Relaxed point defects in CdMg5S6 (P31m)

Each is one defect in a periodic cell, named by the atoms that it adds and removes. Nearby atoms may have rearranged, and its site needn't be the most stable one. Unless it was free, the lattice is the bulk crystal's, which may come from another functional.

Mg in place of one S atom (Cd4Mg21S23, charge -4), relaxed in r2SCAN+rVV10:
48
Lattice="-6.9896 0 6.4953 3.4948 -6.0531 6.4953 0 12.1063 6.4953" pbc="T T T"
S 0.036 -0.128 2.419
Mg -0.841 2.039 3.321
S 2.316 -4.129 5.212
S -4.524 -0.022 5.644
S -1.051 -2.058 5.733
S -1.041 1.92 5.731
S -1.415 6.135 6.124
Mg -3.319 2.049 6.319
Mg -3.356 -2.008 6.383
Mg -0.181 4.067 6.399
Mg 0.246 -3.972 6.469
Mg -0.115 8.07 6.474
Cd 1.09 -0.915 7.187
Mg 3.316 -1.617 8.556
S -3.374 -1.974 8.798
S -3.465 2.22 8.754
S 0.202 -4.139 8.894
S 0.014 8.126 8.908
S -0.02 4.099 8.965
S -3.464 10.017 9.055
S -0.243 0.266 9.215
Mg -4.564 0.139 9.339
Mg -0.956 -2.011 9.492
S -3.494 5.999 9.561
Mg 2.276 4.204 9.727
Mg -1.106 6.108 9.703
Mg -1.113 10.064 9.816
Mg -1.34 2.228 9.915
Mg -4.756 8.037 9.856
Mg -4.886 3.86 9.951
Mg 2.016 0.188 10.195
S -4.478 0.172 11.685
S -1.118 -2.284 11.823
S 2.279 4.046 12.187
S -0.922 6.104 12.21
Mg -3.492 -2.055 12.286
S -4.731 8.164 12.329
S -1.301 2.173 12.354
S -4.756 3.865 12.412
Cd -3.41 5.957 12.679
Cd -3.46 -5.944 12.921
Mg 0.007 4.023 13.078
Mg -3.566 1.835 13.211
Cd -1.516 -0.379 13.739
S -3.369 6.053 15.339
S -3.59 2.17 15.688
Mg -4.588 8.087 15.803
Mg -1.078 6.069 16.184

Mg in place of one S atom (Cd4Mg21S23, charge +1, atomic moments summing to 0.3 μB), relaxed in r2SCAN+rVV10:
48
Lattice="-6.9896 0 6.4953 3.4948 -6.0531 6.4953 0 12.1063 6.4953" pbc="T T T"
Cd 0.147 0.253 0.934
Mg -0.933 2.13 3.023
S -1.2 -2.078 5.53
S -1.145 2.089 5.502
S -0.994 6.161 5.722
S 2.405 -3.986 5.828
S -4.657 0.094 5.835
Mg -3.423 2.098 6.439
Mg 0.045 4.033 6.375
Cd 0.058 0.105 6.49
Mg 0.047 8.227 6.52
Mg 0.122 -3.945 6.556
Mg -3.477 -1.866 6.557
S 0.142 3.921 8.839
S -3.346 2.191 8.889
S -6.912 4.281 8.884
S 0.091 -4.038 8.986
S -3.534 -1.946 8.986
S -0.02 -0.033 9.011
S -0.041 8.082 9.034
S -3.438 10.072 9.037
S -3.367 6.279 9.11
Mg -0.911 10.473 9.397
Mg -4.701 0.233 9.523
Mg -4.601 4.144 9.647
Mg -0.961 5.852 9.562
Mg -4.927 8.161 9.555
Mg -1.178 -2.048 9.767
Mg 2.305 0.081 9.763
Mg -1.1 2.027 9.763
Mg 2.375 4.126 9.854
Mg -2.275 8.164 10.742
S -4.614 0.051 11.999
S -4.655 4.047 12.081
S -1.113 6.217 12.069
S -4.547 8.203 12.066
S -1.127 -1.948 12.214
S -1.163 2.219 12.218
S 2.409 4.183 12.295
Mg -3.465 -1.919 12.932
Mg -3.524 2.055 12.869
Cd 0.081 0.141 12.977
Mg 0.106 4.153 13.015
Cd -3.514 6.025 13.094
S -3.66 2.1 15.333
S -3.444 6.139 15.588
Mg -1.106 6.097 16.383
Mg -4.652 8.143 16.38

Mg in place of one S atom (Cd4Mg21S23, charge -1, atomic moments summing to 0.3 μB), loosely relaxed in r2SCAN+rVV10:
48
Lattice="-6.9896 0 6.4953 3.4948 -6.0531 6.4953 0 12.1063 6.4953" pbc="T T T"
S -0.083 -0.051 2.322
S 0.059 3.964 2.672
Mg -1.061 1.92 3.331
S 2.263 -3.898 5.712
S -1.167 -2.049 5.731
S -0.99 1.83 5.767
S -1.148 5.926 5.751
S -4.584 0.048 5.862
Mg -3.386 2.182 6.267
Mg 0.017 3.924 6.55
Mg -0.049 7.959 6.526
Mg 0.019 -3.969 6.627
Cd -3.566 6.011 6.583
Mg 0.208 -0.245 6.756
S -3.319 2.272 8.66
S -3.477 -2.075 8.803
Mg -4.592 0.162 8.865
S 0.004 4.038 9.014
S -0.02 8.033 8.973
S 0.038 -3.989 9.122
S -3.483 10.108 9.093
S -0.056 0.006 9.181
S -3.491 6.029 9.152
Mg -1.276 -1.988 9.813
Mg 2.325 -0.052 9.762
Mg -1.21 2.044 9.84
Mg 2.305 4.012 9.787
Mg -1.144 6.038 9.837
Mg -4.645 8.062 9.811
Mg -1.099 10.077 9.783
Mg -4.604 3.927 9.884
Cd -4.654 0.17 11.539
S -1.437 -2.015 12.239
S 2.232 3.846 12.211
S -4.741 8.101 12.238
S -1.179 2.128 12.303
S -4.632 4.006 12.343
S -1.053 6.098 12.305
Cd 3.333 6.029 12.785
Mg -3.463 10.036 12.894
Mg 0.001 4.064 13.13
Cd -3.464 6.093 13.142
Mg -3.469 2.007 13.167
Mg -3.802 -1.856 13.256
S -3.474 2.017 15.608
S -3.487 6.087 15.712
Mg -4.702 8.174 16.27
Mg -1.126 6.086 16.365

Mg in place of one S atom (Cd4Mg21S23, charge -3, atomic moments summing to 0.3 μB), loosely relaxed in r2SCAN+rVV10:
48
Lattice="-6.9896 0 6.4953 3.4948 -6.0531 6.4953 0 12.1063 6.4953" pbc="T T T"
S -0.052 -0.021 2.397
S 0.115 3.872 2.752
Mg -1.137 1.92 3.388
S -1.09 5.92 5.596
S 2.36 -3.892 5.705
S -1.428 -2.128 5.701
S -4.622 0.012 5.695
S -1.241 1.952 5.814
Mg 0.049 3.945 6.441
Mg -0.087 7.916 6.424
Mg -3.5 1.996 6.547
Cd -3.435 6.02 6.486
Mg 0.117 -3.771 6.569
Mg -0.258 -0.169 6.661
Mg 2.297 -0.066 8.758
S -3.547 -1.979 8.903
S -3.455 2.08 8.944
S -0.002 4.053 8.946
S -0.017 8.085 8.913
S 0.016 -3.975 9.018
S -3.464 10.139 8.994
S -3.458 6.04 9.114
S -0.187 -0.006 9.16
Mg 2.329 4.045 9.705
Mg -1.29 -2.021 9.838
Mg -4.708 0.099 9.841
Mg -1.191 2.057 9.836
Mg -1.106 6.072 9.785
Mg -4.624 8.099 9.767
Mg -1.111 10.118 9.792
Mg -4.583 3.975 9.952
S 2.293 3.879 12.141
S -0.938 6.21 12.24
S -4.771 8.099 12.196
S -1.176 -2.145 12.255
S -1.032 2.194 12.271
Cd -4.821 -0.099 12.395
S -4.535 3.988 12.382
Cd 3.384 6.033 12.858
Cd -3.384 6.128 13.043
Mg -3.664 10.059 13.003
Mg -3.33 1.894 13.062
Mg 0.084 4.161 13.05
Mg -3.379 -2.022 13.294
S -3.409 2.112 15.555
S -3.499 6.145 15.625
Mg -1.137 6.103 16.255
Mg -4.702 8.199 16.277

Cd in place of one S atom (Cd5Mg20S23, charge +4), relaxed in r2SCAN+rVV10:
48
Lattice="-6.9896 0 6.4953 3.4948 -6.0531 6.4953 0 12.1063 6.4953" pbc="T T T"
S 0.077 3.967 2.474
S 0.014 -0.119 2.595
Mg -1.095 1.95 3.214
S -1.328 -2.421 5.52
S -1.274 6.135 5.624
S 2.243 -3.951 5.655
S -0.983 2.102 5.705
S -4.476 0.02 5.894
Cd -0.761 -0.278 6.405
Cd 3.474 -5.958 6.522
Mg -3.352 2.163 6.451
Mg -0.065 4.334 6.491
Cd -3.612 6.06 6.647
Mg -0.067 7.995 6.566
Cd 1.334 1.979 7.425
Mg -4.599 -0.095 8.721
S -3.413 -2.166 8.847
S 0.098 0.014 8.812
S -3.426 1.985 8.89
S 0.073 3.916 8.936
S -3.662 9.979 8.861
S 0.073 -4.131 8.997
S 0.009 7.902 8.967
S -3.475 5.875 9.143
Mg -1.118 -2.12 9.64
Mg -1.23 9.915 9.558
Mg 2.408 -0.127 9.747
Mg -4.601 7.903 9.735
Mg -1.198 1.96 9.812
Mg -1.147 5.946 9.818
Mg -4.626 3.855 9.85
Mg 2.353 4.021 9.892
S -1.145 -2.034 12.07
S -4.856 8.056 12.108
S -1.171 2.088 12.217
S -4.691 3.879 12.345
S 2.477 3.999 12.265
S -1.166 5.836 12.271
Mg 0.232 3.947 12.917
Mg -3.566 9.889 12.911
Cd -3.562 6.22 13.024
Mg -3.239 -2.4 13.107
Mg -0.016 7.879 13.052
Mg -2.579 3.416 13.636
S -3.521 1.988 15.425
S -3.424 5.94 15.546
Mg -4.656 8.007 16.198
Mg -1.102 6.006 16.349

Cd in place of one S atom (Cd5Mg20S23, charge -2), loosely relaxed in r2SCAN+rVV10:
48
Lattice="-6.9896 0 6.4953 3.4948 -6.0531 6.4953 0 12.1063 6.4953" pbc="T T T"
Cd -0.011 0.097 0.1
Cd -0.129 -0.406 2.623
Mg -0.79 2.166 3.302
Cd -0.039 -0.197 5.378
S 2.248 -3.866 5.623
S -4.55 0.038 5.63
S -1.118 6.065 5.619
S -1.175 2.168 5.73
S -1.418 -2.396 6.038
Mg -3.457 2.041 6.437
Mg 0.022 4.083 6.476
Mg -0.126 8.095 6.533
Mg 0.085 -4.152 6.637
Mg -3.689 -1.963 6.644
S -0.023 -0.056 8.838
S -3.325 2.21 8.885
S 0.067 4.014 8.906
S -6.901 4.242 8.901
S 0.232 -4.079 9.048
S -0.065 7.836 8.965
S -3.64 9.955 8.986
S -3.663 -1.819 9.061
S -3.483 6.09 9.058
Mg -1.176 -2.034 9.571
Mg 2.222 0.066 9.636
Mg -1.03 1.949 9.647
Mg -4.64 4.055 9.732
Mg 2.364 4.122 9.688
Mg -1.16 5.876 9.807
Mg -4.795 8.017 9.821
Mg -4.638 0.43 9.887
Mg -1.419 9.613 10.058
S -1.191 -2.096 12.08
S -1.152 2.08 12.125
S 2.268 3.948 12.064
S -4.652 4.035 12.184
S -4.437 0.084 12.3
S -1.063 5.968 12.254
S -4.801 8.137 12.264
Mg -3.452 -1.991 12.951
Cd -0.019 -0.04 12.965
Mg -3.418 2.098 13.017
Mg 0.083 3.965 13.045
Cd -3.471 6.122 13.043
S -3.534 2.083 15.439
S -3.435 6.192 15.574
Mg -1.04 6.057 16.222
Mg -4.759 8.205 16.213

Cd in place of one S atom (Cd5Mg20S23, charge -4), loosely relaxed in r2SCAN+rVV10:
48
Lattice="-6.9896 0 6.4953 3.4948 -6.0531 6.4953 0 12.1063 6.4953" pbc="T T T"
Cd 0.498 -0.876 2.281
S 0.042 3.98 2.469
Mg -0.871 1.613 2.915
Cd 0.06 -0.242 4.944
S 2.059 -3.648 5.507
S -1.17 2.127 5.504
S -4.66 0.145 5.56
S -1.618 -2.18 5.845
S -0.974 6.184 5.753
Mg -0.023 4.013 6.408
Mg -3.35 1.934 6.492
Cd 3.278 -5.652 6.637
Cd -3.374 6.057 6.561
Mg -0.093 8.439 6.773
Mg -3.89 -1.778 6.887
S 0.176 -4.154 8.865
S 0.009 3.961 8.864
S 0.185 -0.08 9.029
S -3.205 2.084 8.959
S -3.8 10.027 8.955
S -3.645 6.009 9.141
S -0.346 7.747 9.081
S -3.006 -2.026 9.176
Mg -0.918 1.887 9.745
Mg -4.672 3.863 9.739
Mg 2.308 4.168 9.667
Mg -0.742 -2.125 9.847
Mg 2.42 -0.014 9.773
Mg -1.313 5.752 9.843
Mg -4.23 0.005 9.852
Mg -4.795 8.058 9.904
Mg -1.515 9.847 9.87
S 2.171 4.077 12.041
S -1.113 2.08 12.201
S -4.655 3.985 12.206
S -1.06 -2.103 12.317
S -4.364 0.069 12.33
S -1.204 6.006 12.267
S -4.837 8.237 12.321
Mg -3.424 -2.015 13.001
Mg -0.151 8.158 12.955
Mg -3.394 2.076 13.071
Mg 0.019 4.065 13.052
Cd -3.614 6.163 13.086
S -3.533 2.089 15.493
S -3.647 6.298 15.583
Mg -5.074 8.764 16.07
Mg -1.247 6.143 16.163

Cd in place of one S atom (Cd5Mg20S23, charge +3, atomic moments summing to 0.4 μB), relaxed in r2SCAN+rVV10:
48
Lattice="-6.9896 0 6.4953 3.4948 -6.0531 6.4953 0 12.1063 6.4953" pbc="T T T"
S -0.084 -0.082 2.542
S -0.025 4.003 2.473
Mg -1.194 1.985 3.245
S 2.225 -4.031 5.625
S -1.146 -2.161 5.632
S -1.138 2.07 5.685
S -1.145 5.994 5.724
S -4.576 0.006 5.902
Mg -3.426 2.116 6.51
Cd -0.169 -0.044 6.568
Mg -0.009 4.02 6.603
Cd -3.533 6.049 6.604
Mg -0.051 7.961 6.574
Mg -4.693 -0.116 8.756
S -3.674 10.001 8.85
S -3.477 -2.178 8.905
S -0.022 -4.122 8.995
S -3.535 1.971 8.977
S -0.086 3.944 9.042
S -0.048 7.944 8.991
S -0.015 -0.038 9.074
S -3.534 5.939 9.141
Mg -1.173 -2.097 9.728
Mg -4.705 7.937 9.736
Mg -1.23 9.965 9.672
Mg 2.308 -0.068 9.793
Mg -1.252 1.95 9.823
Mg -4.716 3.925 9.833
Mg 2.2 3.908 9.763
Mg -1.202 5.958 9.82
S -4.819 8.25 12.125
S -1.226 -2.046 12.173
S 2.391 3.882 12.158
S -1.393 2.065 12.318
S -4.643 3.897 12.332
S -1.194 5.881 12.304
Cd -4.016 1.337 12.769
Cd -3.653 6.269 12.844
Mg 0.167 3.927 12.859
Cd 3.383 6.026 12.983
Mg -0.044 7.955 13.047
Mg -3.404 10.019 12.966
Mg -3.397 -2.327 13.09
Mg -2.514 3.813 13.947
S -3.533 1.968 15.358
S -3.462 5.834 15.442
Mg -4.698 7.956 16.167
Mg -1.147 6.019 16.373

Cd in place of one S atom (Cd5Mg20S23, charge -1, atomic moments summing to 0.3 μB), loosely relaxed in r2SCAN+rVV10:
48
Lattice="-6.9896 0 6.4953 3.4948 -6.0531 6.4953 0 12.1063 6.4953" pbc="T T T"
S 0.069 4.155 2.471
Cd -0.047 -0.218 2.563
Mg -1.104 2.284 3.403
Cd 0.004 -0.155 5.36
S 2.218 -3.841 5.572
S -4.569 0.024 5.609
S -1.115 6.049 5.621
S -1.204 2.136 5.805
S -1.37 -2.306 5.958
Cd 3.443 -5.938 6.484
Mg -3.507 1.997 6.505
Mg 0.018 4.084 6.499
Mg -0.097 8.086 6.462
Mg 0.059 -4.12 6.587
Mg -3.653 -1.965 6.585
S -0.02 -0.049 8.89
S 0.035 4.034 8.926
S -0.055 7.941 8.914
S -3.552 10.008 8.949
S 0.122 -4.07 9.014
S -3.603 -1.895 9.017
S -3.409 2.108 8.958
S -3.487 6.068 9.047
Mg -1.167 -2.015 9.639
Mg 2.247 0.066 9.638
Mg -1.056 1.962 9.657
Mg 2.343 4.09 9.685
Mg -4.632 4.044 9.77
Mg -1.153 5.955 9.767
Mg -4.721 8.051 9.786
Mg -4.407 0.193 10.028
Mg -1.37 9.68 10.026
S -1.197 -2.117 12.13
S -1.162 2.073 12.133
S 2.281 3.97 12.074
S -4.667 4.006 12.208
S -1.065 5.999 12.215
S -4.763 8.139 12.23
S -4.439 0.05 12.417
Mg -3.452 -2.055 13.02
Cd -0.016 -0.04 12.959
Mg 0.067 3.983 12.992
Cd -3.472 6.103 13
Mg -3.406 2.105 13.051
S -3.491 2.078 15.468
S -3.46 6.139 15.537
Mg -1.094 6.035 16.205
Mg -4.734 8.149 16.17

Cd in place of one S atom (Cd5Mg20S23, charge -3, atomic moments summing to 0.3 μB), loosely relaxed in r2SCAN+rVV10:
48
Lattice="-6.9896 0 6.4953 3.4948 -6.0531 6.4953 0 12.1063 6.4953" pbc="T T T"
Cd 0.532 -0.891 2.299
S 0.033 3.987 2.48
Mg -0.922 1.694 2.983
Cd 0.069 -0.192 4.986
S 2.072 -3.654 5.485
S -1.188 2.141 5.546
S -4.66 0.133 5.589
S -1.011 6.152 5.71
S -1.535 -2.156 5.844
Mg -0.026 4.024 6.432
Mg -0.112 -3.962 6.484
Mg -3.376 1.952 6.496
Cd -3.409 6.057 6.528
Mg -0.11 8.316 6.642
Cd 3.303 -5.607 6.661
Mg -3.822 -1.811 6.794
S 0.155 -4.157 8.89
S -0.016 3.97 8.89
S 0.147 -0.054 9.009
S -3.314 2.031 8.975
S -0.312 7.762 9.003
S -3.697 10.061 8.964
S -3.028 -2.038 9.104
S -3.637 6.025 9.11
Mg 2.393 0.006 9.732
Mg -0.988 1.898 9.728
Mg -4.675 3.906 9.749
Mg 2.279 4.175 9.72
Mg -0.762 -2.102 9.829
Mg -1.314 5.791 9.83
Mg -4.767 8.085 9.865
Mg -1.459 9.748 9.927
Mg -4.164 -0.064 9.956
S 2.2 4.113 12.112
S -1.144 2.088 12.193
S -4.67 3.998 12.209
S -1.099 -2.103 12.293
S -1.191 6.029 12.255
S -4.81 8.23 12.295
S -4.392 0.067 12.376
Mg -3.44 -2.031 13.023
Mg 0.003 4.061 13.033
Mg -3.415 2.101 13.082
Cd -3.599 6.149 13.08
S -3.527 2.125 15.509
S -3.648 6.291 15.584
Mg -5.003 8.633 16.037
Mg -1.25 6.131 16.189

One interstitial Mg atom (Cd8Mg41S48, charge +2), relaxed in r2SCAN+rVV10:
97
Lattice="0 0 12.9907 6.9896 12.1063 0 -6.9896 12.1063 0" pbc="T T T"
Cd -3.494 6.055 0.023
Mg 3.491 10.074 0.016
Mg -3.506 14.114 0.016
Mg 3.486 14.118 0.042
Mg -0.002 16.131 0.043
Cd -0.009 12.089 0.056
S 0.012 4.028 2.388
S -0.007 8.023 2.386
S -3.531 10.059 2.385
S -0.011 20.183 2.388
S 3.461 6.047 2.499
S 3.468 10.103 2.466
S -3.466 14.107 2.466
S 3.501 14.111 2.499
S -0.015 16.139 2.5
S 0.013 24.18 2.499
S -0.021 12.065 2.623
S 3.471 18.117 2.58
Mg -1.117 2.015 3.135
Mg -1.224 9.984 3.12
Mg -1.19 18.199 3.135
Mg -1.151 6.018 3.193
Mg 2.297 8.079 3.195
Mg 5.805 10.063 3.196
Mg -4.636 12.083 3.194
Mg -4.67 16.111 3.196
Mg 2.294 20.172 3.193
Mg 2.338 12.108 3.258
Mg -1.165 14.127 3.259
Mg 2.302 16.094 3.258
S -0.993 2.063 5.583
S -1.346 9.775 5.574
S -1.213 18.332 5.582
S -1.115 5.965 5.651
S 2.237 8.2 5.651
S 5.749 10.083 5.653
S -4.503 12.091 5.651
S -4.625 16.073 5.653
S 2.229 20.179 5.651
S 2.328 12.222 5.783
S -1.061 14.175 5.785
S 2.221 15.955 5.78
Cd -0.179 11.78 6.214
Mg 3.792 14.14 6.329
Mg -0.139 16.405 6.325
Mg 0.088 4.034 6.485
Cd 3.404 6.11 6.488
Mg -0.018 7.956 6.492
Mg -3.584 10.018 6.492
Mg 3.474 10.118 6.497
Cd -6.896 12.057 6.489
Mg -3.457 14.119 6.496
Cd 3.484 18.144 6.485
Mg -0.044 20.252 6.485
Mg 1.132 14.072 7.497
S 3.372 14.116 8.816
S 0.05 16.031 8.814
S -0.029 4.033 8.92
S 0.013 8.09 8.924
S -3.486 10.11 8.924
S 3.497 10.066 8.927
S 0.055 12.2 8.88
S -3.516 14.116 8.926
S 0.011 20.152 8.921
S -3.487 6.069 9.026
S 6.957 12.094 9.03
S -3.49 18.125 9.03
Mg 2.29 4.002 9.726
Mg -1.14 6.071 9.721
Mg -4.658 8.103 9.721
Mg 2.335 8.062 9.724
Mg -1.164 10.091 9.689
Mg -4.671 12.108 9.724
Mg 5.803 14.136 9.699
Mg -1.145 18.147 9.699
Mg -1.176 22.145 9.726
Mg 2.381 12.022 9.797
Mg -1.265 14.124 9.798
Mg 2.358 16.196 9.793
S -1.189 10.046 12.127
S 5.74 14.176 12.132
S -1.078 18.111 12.132
S -1.107 6.044 12.153
S 2.293 8.137 12.155
S 5.767 10.008 12.157
S -4.584 12.108 12.156
S 2.393 12.105 12.207
S -1.197 14.177 12.208
S -4.701 16.052 12.157
S 2.284 16.064 12.201
S 2.293 20.224 12.153
Mg -0.011 4.022 12.938
Cd 3.486 6.04 12.938
Mg -0.005 8.061 12.937
Mg -3.501 10.08 12.936
Cd 6.982 12.092 12.938
Mg -0.006 20.16 12.938

One interstitial Cd atom (Cd9Mg40S48, charge +2), relaxed in r2SCAN+rVV10:
97
Lattice="0 0 12.9907 6.9896 12.1063 0 -6.9896 12.1063 0" pbc="T T T"
Cd -3.492 6.059 0.023
Mg 3.494 10.064 0.014
Cd -0.013 12.081 0.047
Mg -3.515 14.11 0.016
Mg 3.491 14.118 0.036
Mg -0.006 16.136 0.037
S 0.01 4.027 2.398
S -0.009 8.021 2.394
S -3.532 10.056 2.394
S -0.01 20.18 2.397
S 3.461 6.044 2.506
S 3.474 10.085 2.46
S -3.483 14.103 2.462
S 3.503 14.112 2.488
S -0.016 16.142 2.49
S 0.01 24.18 2.506
S -0.02 12.064 2.617
S 3.472 18.119 2.578
Mg -1.122 2.014 3.144
Mg -1.224 9.986 3.127
Mg -1.189 18.195 3.143
Mg -1.153 6.017 3.2
Mg 2.296 8.072 3.201
Mg 5.806 10.061 3.202
Mg -4.641 12.078 3.202
Mg 2.345 12.098 3.225
Mg -1.175 14.128 3.227
Mg -4.672 16.109 3.203
Mg 2.302 16.094 3.238
Mg 2.295 20.17 3.2
S -1.005 2.062 5.592
S -1.339 9.788 5.584
S -1.209 18.323 5.591
S -1.113 5.973 5.657
S 2.24 8.183 5.656
S 5.757 10.069 5.658
S -4.52 12.087 5.657
S 2.363 12.176 5.741
S -1.116 14.18 5.744
S -4.64 16.071 5.66
S 2.236 20.183 5.657
S 2.238 15.988 5.757
Cd -0.162 11.799 6.202
Mg 3.777 14.134 6.343
Mg -0.14 16.391 6.337
Mg 0.075 4.034 6.488
Cd 3.407 6.1 6.491
Mg -0.016 7.962 6.494
Mg -3.58 10.024 6.495
Mg 3.484 10.089 6.5
Cd -6.908 12.056 6.491
Mg -3.485 14.112 6.501
Cd 3.493 18.156 6.496
Mg -0.037 20.241 6.489
Cd 1.121 14.062 7.509
S -0.017 4.034 8.924
S 0.004 8.07 8.925
S -3.501 10.095 8.926
S 3.493 10.066 8.931
S 0.023 12.145 8.946
S -3.515 14.112 8.932
S 3.433 14.115 8.862
S 0.016 16.087 8.862
S 0.005 20.163 8.924
S -3.491 6.063 9.034
S 6.969 12.089 9.032
S -3.505 18.134 9.032
Mg -1.14 2.028 9.721
Mg 2.298 4.003 9.729
Mg -1.143 6.057 9.726
Mg -4.669 8.093 9.726
Mg 2.322 8.066 9.726
Mg -1.194 10.042 9.705
Mg -4.664 12.1 9.727
Mg -1.174 18.189 9.721
Mg -1.179 22.153 9.728
Mg 2.381 12.02 9.813
Mg -1.268 14.124 9.816
Mg 2.354 16.193 9.805
S -1.199 10.031 12.138
S 5.752 14.177 12.146
S -1.085 18.123 12.146
S -1.106 6.039 12.155
S 2.288 8.133 12.155
S 5.768 10.007 12.156
S -4.586 12.102 12.156
S 2.395 12.099 12.22
S -1.203 14.175 12.221
S -4.702 16.051 12.157
S 2.284 16.066 12.209
S 2.289 20.223 12.155
Cd 3.479 6.039 12.945
Mg -0.005 8.054 12.945
Mg -3.507 10.076 12.946
Mg -0.006 20.166 12.949
Cd -0.007 24.194 12.946
Mg -0.007 4.024 12.951

One Mg vacancy (Cd8Mg39S48, charge -2), relaxed in r2SCAN+rVV10:
95
Lattice="0 0 12.9907 6.9896 12.1063 0 -6.9896 12.1063 0" pbc="T T T"
Mg -3.503 10.081 0.01
Mg 3.5 10.088 0.01
Cd -0.001 12.108 0.018
Mg -0.007 16.15 0.01
Mg -0.006 20.18 0.018
S -0.008 4.034 2.489
S -0.012 8.076 2.451
S -3.504 10.091 2.467
S 3.483 10.083 2.467
S -3.488 14.124 2.452
S 3.487 14.113 2.456
S -0.006 16.14 2.467
S -3.493 18.154 2.549
S -0.005 20.176 2.474
S -0.005 12.101 2.585
S 6.979 12.093 2.552
S 3.483 18.162 2.55
Mg -1.143 2.083 3.194
Mg 2.248 4.018 3.19
Mg -1.124 5.993 3.189
Mg 2.304 8.063 3.223
Mg -1.181 10.057 3.244
Mg 5.808 10.079 3.241
Mg -4.659 12.124 3.221
Mg 2.352 12.111 3.246
Mg -1.189 14.14 3.245
Mg 2.333 16.122 3.223
Mg -1.163 18.155 3.242
Mg 2.322 20.183 3.241
S -1.107 6.076 5.671
S 2.286 8.138 5.686
S -1.211 10.025 5.702
S 5.782 10.016 5.699
S -4.587 12.101 5.684
S 2.4 12.099 5.703
S -1.203 14.189 5.702
S 5.763 14.163 5.674
S -4.673 16.071 5.672
S 2.286 16.072 5.685
S -1.088 18.158 5.699
S 2.281 20.246 5.698
Mg -0.004 4.032 6.421
Cd -0.007 0.01 6.518
Cd -3.489 6.048 6.515
Cd 3.481 6.043 6.515
Mg -0.007 8.062 6.511
Mg -3.503 10.09 6.516
Mg 3.491 10.081 6.517
Cd -0.004 12.104 6.527
Mg -3.505 14.125 6.511
Mg 3.496 14.124 6.516
Mg 0.002 16.142 6.516
Mg -0.006 20.175 6.52
S -0.003 4.04 8.872
S 0.003 8.069 8.949
S -3.5 14.124 8.949
S -3.497 10.091 8.964
S 3.491 10.091 8.964
S 3.497 14.132 8.955
S -0.006 16.144 8.964
S -0.002 20.18 8.967
S -0.002 0.007 9.066
S 3.486 6.052 9.064
S -0.002 12.106 9.083
S 3.495 18.155 9.065
Mg -1.157 2.079 9.825
Mg 2.275 4.014 9.821
Mg -1.124 6.023 9.821
Mg -4.664 8.08 9.767
Mg 2.312 8.082 9.772
Mg -1.173 10.054 9.767
Mg 5.816 10.085 9.77
Mg -4.646 12.118 9.771
Mg 2.362 12.122 9.767
Mg -1.194 14.146 9.766
Mg 2.323 16.123 9.771
Mg -1.161 18.161 9.769
S -1.185 2.177 12.2
S 2.207 3.952 12.199
S -1.04 5.989 12.199
S 2.293 8.143 12.208
S -1.201 10.022 12.208
S -4.588 12.096 12.208
S 2.406 12.114 12.208
S -1.213 14.188 12.208
S 2.282 16.081 12.207
S -1.105 18.169 12.207
S 2.283 20.23 12.205
S -1.192 22.139 12.208
Cd -0.056 0.132 12.956
Cd -3.372 6.038 12.956
Cd 3.409 5.951 12.956
Mg -0.035 7.989 12.973
Mg 3.577 14.144 12.977
Mg -3.556 14.187 12.972

One Cd vacancy (Cd7Mg40S48, charge -2), relaxed in r2SCAN+rVV10:
95
Lattice="0 0 12.9907 6.9896 12.1063 0 -6.9896 12.1063 0" pbc="T T T"
Mg -0.005 8.067 0.016
Mg -0.006 16.138 0.015
S 3.487 10.068 2.449
S 3.482 14.126 2.45
S -0.01 20.158 2.449
S -0.006 4.036 2.451
S -0.006 8.065 2.471
S -3.484 10.077 2.452
S -3.488 14.116 2.451
S -0.003 16.132 2.47
S 0 12.099 2.568
S -3.496 18.153 2.565
S 3.491 18.155 2.569
S -0.002 24.201 2.555
Mg -1.145 6.033 3.24
Mg 2.323 8.087 3.239
Mg -1.188 10.069 3.244
Mg -4.715 12.096 3.18
Mg 2.368 12.095 3.22
Mg -1.191 14.128 3.241
Mg 5.847 14.067 3.172
Mg -4.68 16.1 3.216
Mg 2.325 16.111 3.239
Mg -1.145 18.16 3.239
Mg 2.304 20.204 3.221
Mg -1.142 22.231 3.181
S 2.287 3.962 5.679
S -1.093 6.051 5.698
S 2.285 8.13 5.698
S -1.207 10.011 5.702
S 5.762 9.982 5.66
S -4.553 12.104 5.66
S 2.4 12.103 5.682
S -1.202 14.186 5.7
S 5.769 14.214 5.655
S 2.284 16.068 5.697
S -1.092 18.151 5.698
S 2.292 20.237 5.684
Cd 6.983 12.098 6.405
Mg -0.007 4.017 6.51
Cd 3.489 6.044 6.513
Mg -0.003 8.064 6.52
Mg -3.51 10.097 6.513
Mg 3.5 10.087 6.511
Cd -0.001 12.099 6.515
Mg -3.507 14.111 6.513
Mg 3.509 14.116 6.509
Mg -0.003 16.137 6.519
Cd 3.49 18.155 6.515
Mg -0.004 20.182 6.51
S 3.501 10.089 8.949
S 3.495 14.119 8.949
S -0.005 20.186 8.948
S -0.001 4.025 8.951
S -0.005 8.071 8.966
S -3.505 10.09 8.953
S 6.987 12.105 8.971
S -3.507 14.119 8.952
S -0.003 16.139 8.964
S 3.495 6.058 9.069
S -0.004 12.107 9.071
S 3.494 18.158 9.072
Mg 2.312 4.008 9.758
Mg -1.138 6.033 9.761
Mg 2.327 8.105 9.762
Mg -1.198 10.073 9.762
Mg 5.835 10.112 9.838
Mg -4.687 12.103 9.838
Mg 2.362 12.102 9.756
Mg -1.201 14.139 9.761
Mg 5.831 14.102 9.833
Mg 2.328 16.108 9.76
Mg -1.137 18.177 9.761
Mg 2.306 20.204 9.758
S 2.295 3.979 12.193
S -1.075 6.046 12.2
S 2.279 8.156 12.201
S -1.221 10.005 12.203
S 5.817 10.079 12.207
S -4.661 12.103 12.207
S 2.387 12.104 12.193
S 5.812 14.136 12.199
S -1.223 14.201 12.201
S 2.28 16.055 12.199
S -1.073 18.16 12.201
S 2.296 20.228 12.195
Mg -0.038 3.941 12.969
Cd 3.497 6.066 12.978
Mg 3.589 10.105 12.97
Mg -3.563 10.163 12.971
Cd -0.018 12.104 12.983
Mg -3.564 14.043 12.97
Mg 3.586 14.106 12.967
Cd 3.497 18.144 12.984
Mg -0.036 20.267 12.969
